Relaxed surfaces of Hf2BeSi (P21/m)

Miller indices refer to the conventional cell with roughly a = 5.2 Å, b = 3.6 Å, c = 7.4 Å, beta = 110.2°. A slab's termination, or an adsorbate's site, needn't be the most stable one. Unless it was free, the lattice is the bulk crystal's, which may come from another functional.

A (100) slab (6 Be, 12 Hf and 6 Si atoms), relaxed in r2SCAN:
24
Lattice="3.5715 0 0 0 7.49 0 0 0 27.5546" pbc="T T F"
Hf 0.893 2.715 7.687
Hf 0.893 6.639 7.679
Si 2.679 4.677 8.141
Be 2.679 0.932 8.312
Be 0.893 4.68 9.559
Si 0.893 0.93 9.675
Hf 2.679 2.869 10.325
Hf 2.679 6.485 10.308
Hf 0.893 4.639 12.335
Hf 0.893 0.967 12.386
Be 2.679 2.807 13.107
Si 2.679 6.541 13.101
Be 0.893 6.547 14.447
Si 0.893 2.814 14.454
Hf 2.679 0.898 15.168
Hf 2.679 4.716 15.219
Hf 0.893 2.87 17.246
Hf 0.893 6.486 17.229
Si 2.679 0.935 17.879
Be 2.679 4.675 17.995
Be 0.893 0.933 19.242
Si 0.893 4.678 19.414
Hf 2.679 2.716 19.876
Hf 2.679 6.64 19.868

A (11-2) slab (10 Be, 20 Hf and 10 Si atoms), relaxed in r2SCAN:
40
Lattice="6.3081 0 0 0.0493 8.2432 0 0 0 25.8875" pbc="T T F"
Si 0.545 5.402 7.416
Be 3.664 1.267 7.528
Hf 5.764 7.896 7.776
Hf 2.62 3.778 7.875
Si 1.54 1.304 8.247
Hf 5.683 2.988 8.249
Hf 2.582 7.024 8.332
Be 4.795 5.442 8.354
Be 1.57 2.822 9.999
Si 4.779 6.971 10.024
Hf 3.694 1.248 10.156
Hf 0.633 5.325 10.203
Hf 0.583 0.319 10.696
Hf 3.732 4.481 10.661
Si 5.857 2.832 10.921
Be 2.724 6.969 10.909
Si 2.716 0.285 12.505
Be 5.904 4.409 12.503
Hf 1.71 2.783 12.643
Hf 4.916 6.872 12.712
Hf 4.84 1.896 13.244
Hf 1.683 6.05 13.176
Be 0.646 0.269 13.384
Si 3.834 4.394 13.383
Si 0.693 1.847 14.966
Be 3.875 5.953 14.978
Hf 2.818 0.197 15.226
Hf 5.967 4.36 15.192
Hf 2.855 3.431 15.732
Hf 5.966 7.597 15.685
Be 4.98 1.857 15.889
Si 1.82 5.951 15.864
Be 1.804 7.48 17.534
Hf 0.867 1.69 17.639
Si 5.009 3.374 17.64
Hf 4.017 5.898 17.556
Hf 3.93 0.901 18.013
Hf 0.835 5.025 18.112
Be 2.886 3.412 18.36
Si 6.054 7.519 18.471

A (012) slab (10 Be, 20 Hf and 10 Si atoms), relaxed in r2SCAN:
40
Lattice="5.1996 0 0 2.5131 9.9953 0 0 0 25.8982" pbc="T T F"
Si 3.938 3.453 7.415
Be 2.576 8.467 7.553
Hf 5.268 1.072 7.787
Hf 3.901 6.084 7.877
Hf 1.308 4.01 8.263
Si 6.504 6.762 8.265
Hf 5.104 9.099 8.317
Be 2.709 1.803 8.353
Si 3.902 0.862 10.023
Be 2.53 5.85 10.009
Hf 3.909 3.576 10.195
Hf 2.6 8.513 10.16
Hf 1.306 1.552 10.654
Hf 5.133 6.59 10.723
Si 1.302 4.241 10.925
Be 5.16 9.232 10.917
Be 2.576 3.308 12.5
Si 6.421 8.308 12.513
Hf 3.9 1.021 12.708
Hf 2.594 5.979 12.668
Hf 5.119 4.017 13.23
Hf 3.813 8.974 13.19
Si 1.291 1.687 13.385
Be 5.137 6.687 13.398
Be 2.553 0.763 14.981
Si 6.411 5.754 14.973
Hf 2.58 3.405 15.175
Hf 6.407 8.443 15.244
Hf 5.113 1.482 15.738
Hf 3.803 6.42 15.704
Be 5.183 4.145 15.889
Si 3.811 9.134 15.875
Be 5.003 8.192 17.545
Hf 2.609 0.896 17.581
Si 1.208 3.234 17.633
Hf 6.405 5.985 17.635
Hf 3.812 3.912 18.021
Hf 2.445 8.924 18.111
Be 5.137 1.529 18.345
Si 3.775 6.542 18.484

A (20-1) slab (8 Be, 16 Hf and 8 Si atoms), relaxed in r2SCAN:
32
Lattice="3.5715 0 0 0 13.9842 0 0 0 25.407" pbc="T T F"
Si 2.679 12.428 7.539
Hf 0.893 0.449 7.675
Be 0.893 12.002 8.791
Be 2.679 1.907 8.904
Hf 0.893 3.798 8.897
Hf 2.679 10.036 8.94
Si 2.679 5.48 10.006
Hf 0.893 7.554 10.099
Si 0.893 1.447 10.173
Hf 2.679 13.412 10.15
Be 0.893 5.017 11.325
Hf 0.893 10.963 11.326
Be 2.679 8.991 11.406
Hf 2.679 3.034 11.454
Hf 2.679 6.491 12.633
Si 0.893 8.538 12.665
Si 2.679 12.471 12.742
Hf 0.893 0.533 12.774
Hf 0.893 3.99 13.953
Be 0.893 12.018 14.001
Be 2.679 2.007 14.082
Hf 2.679 10.045 14.081
Si 2.679 5.577 15.234
Hf 0.893 7.596 15.257
Hf 2.679 13.455 15.308
Si 0.893 1.544 15.401
Hf 2.679 3.227 16.51
Be 0.893 5.117 16.503
Hf 0.893 10.973 16.467
Be 2.679 9.007 16.616
Hf 2.679 6.575 17.732
Si 0.893 8.58 17.867
